Relaxed crystal structures

Ag3SBr (R3), relaxed in r2SCAN:
{"group": "R3", "cell": {"a": 6.772, "c": 8.462}, "sites": [["S", "3a", 0, 0, 0], ["Br", "3a", 0, 0, 0.5339], ["Ag", "9b", 0.284, 0.2212, 0.2161]]}

Ag3SBr (R32), relaxed in r2SCAN:
{"group": "R32", "cell": {"a": 6.864, "c": 8.431}, "sites": [["S", "3a", 0, 0, 0], ["Br", "3b", 0, 0, 0.5], ["Ag", "9e", 0.5852, 0, 0.5]]}

Cu3SBr (Fmm2), relaxed in r2SCAN:
{"group": "Fmm2", "cell": {"a": 8.477, "b": 8.925, "c": 8.933}, "sites": [["S", "8c", 0, 0.2489, 0], ["Br", "8d", 0.2644, 0, 0.2602], ["Cu", "4a", 0, 0, 0.9569], ["Cu", "4a", 0, 0, 0.4998], ["Cu", "8b", 0.25, 0.25, 0.093], ["Cu", "8c", 0, 0.1559, 0.2494]]}

Pd2SBr2 (I41/amd), relaxed in PBEsol:
{"group": "I4_1/amd", "origin": 2, "cell": {"a": 7.021, "c": 11.659}, "sites": [["Pd", "8c", 0, 0, 0], ["S", "4a", 0, 0.75, 0.125], ["Br", "8e", 0, 0.25, 0.1466]]}

Ag3SBr (Fmm2), relaxed in PBEsol:
{"group": "Fmm2", "cell": {"a": 9.221, "b": 9.741, "c": 9.418}, "sites": [["S", "8c", 0, 0.2522, 0], ["Br", "8d", 0.2687, 0, 0.2724], ["Ag", "4a", 0, 0, 0.9778], ["Ag", "4a", 0, 0, 0.5438], ["Ag", "8b", 0.25, 0.25, 0.0892], ["Ag", "8c", 0, 0.1515, 0.2534]]}

NbSBr (I-4m2), relaxed in r2SCAN:
{"group": "I-4m2", "cell": {"a": 7.266, "c": 10.443}, "sites": [["Nb", "8i", 0.1922, 0, 0.1082], ["S", "8i", 0.2649, 0, 0.8777], ["Br", "8i", 0.2535, 0, 0.3688]]}

ScSBr (F-43m), relaxed in PBEsol:
{"group": "F-43m", "cell": {"a": 10.705}, "sites": [["Sc", "16e", 0.6136, 0.6136, 0.6136], ["S", "16e", 0.3831, 0.3831, 0.3831], ["Br", "16e", 0.8721, 0.8721, 0.8721]]}

ZrSBr (I-4m2), no spin, relaxed in r2SCAN:
{"group": "I-4m2", "cell": {"a": 7.539, "c": 10.948}, "sites": [["Zr", "8i", 0.2047, 0, 0.1101], ["S", "8i", 0.2657, 0, 0.8879], ["Br", "8i", 0.2525, 0, 0.3671]]}

NbSBr (Imm2), relaxed in r2SCAN:
{"group": "Imm2", "cell": {"a": 7.181, "b": 7.497, "c": 10.198}, "sites": [["Nb", "4c", 0.1905, 0, 0.1003], ["Nb", "4d", 0, 0.2155, 0.907], ["S", "4c", 0.2399, 0, 0.8658], ["S", "4d", 0, 0.2639, 0.1369], ["Br", "4c", 0.2515, 0, 0.3779], ["Br", "4d", 0, 0.2667, 0.6289]]}

NbSBr (I-4m2), relaxed in r2SCAN:
{"group": "I-4m2", "cell": {"a": 7.347, "c": 10.204}, "sites": [["Nb", "8i", 0.2045, 0, 0.0967], ["S", "8i", 0.2522, 0, 0.8651], ["Br", "8i", 0.2597, 0, 0.3744]]}

TaSBr (Imm2), relaxed in PBEsol:
{"group": "Imm2", "cell": {"a": 7.064, "b": 7.35, "c": 9.989}, "sites": [["Ta", "4c", 0.1932, 0, 0.1003], ["Ta", "4d", 0, 0.2155, 0.9049], ["S", "4c", 0.2461, 0, 0.8624], ["S", "4d", 0, 0.2683, 0.1388], ["Br", "4c", 0.2522, 0, 0.3762], ["Br", "4d", 0, 0.2657, 0.6276]]}
